Relaxed structures: P-6m2 WC(10-10) on P42/mnm GeO2(100)

3 cells of WC(10-10) on 2 of GeO2(100), with [0001] along [001]; the film is strained by +1.5% and +1.0% in the plane and −0.7% along its normal. The learned potential PET-MAD placed the film on the substrate, for up to three pairs of terminations. DFT then relaxed up to 6 Å on each side of the interface, with the rest of the substrate held and the rest of the film rigid, and the same atoms of each slab alone.

The strained slab of P-6m2 WC(10-10) alone (15 C and 15 W atoms), relaxed in r2SCAN+rVV10:
30
Lattice="2.8753 0 0 0 8.7991 0 0 0 24" pbc="T T F"
C 2.873 1.251 6.739
C 2.873 4.184 6.739
C 2.873 7.117 6.739
W 1.436 2.718 7.327
W 1.436 5.651 7.327
W 1.436 8.584 7.327
C 2.873 2.718 9.032
C 2.873 5.651 9.032
C 2.873 8.584 9.032
W 1.435 1.251 9.845
W 1.435 4.184 9.845
W 1.435 7.117 9.845
C 2.873 1.251 11.518
C 2.873 4.184 11.518
C 2.873 7.117 11.518
W 1.435 2.718 12.348
W 1.435 5.651 12.348
W 1.435 8.584 12.348
C 2.869 2.718 14.012
C 2.869 5.651 14.012
C 2.869 8.584 14.012
W 1.434 1.251 14.859
W 1.434 4.184 14.859
W 1.434 7.117 14.859
C 2.869 1.25 16.562
C 2.869 4.183 16.562
C 2.869 7.116 16.562
W 1.432 2.716 17.263
W 1.432 5.649 17.263
W 1.432 8.582 17.263
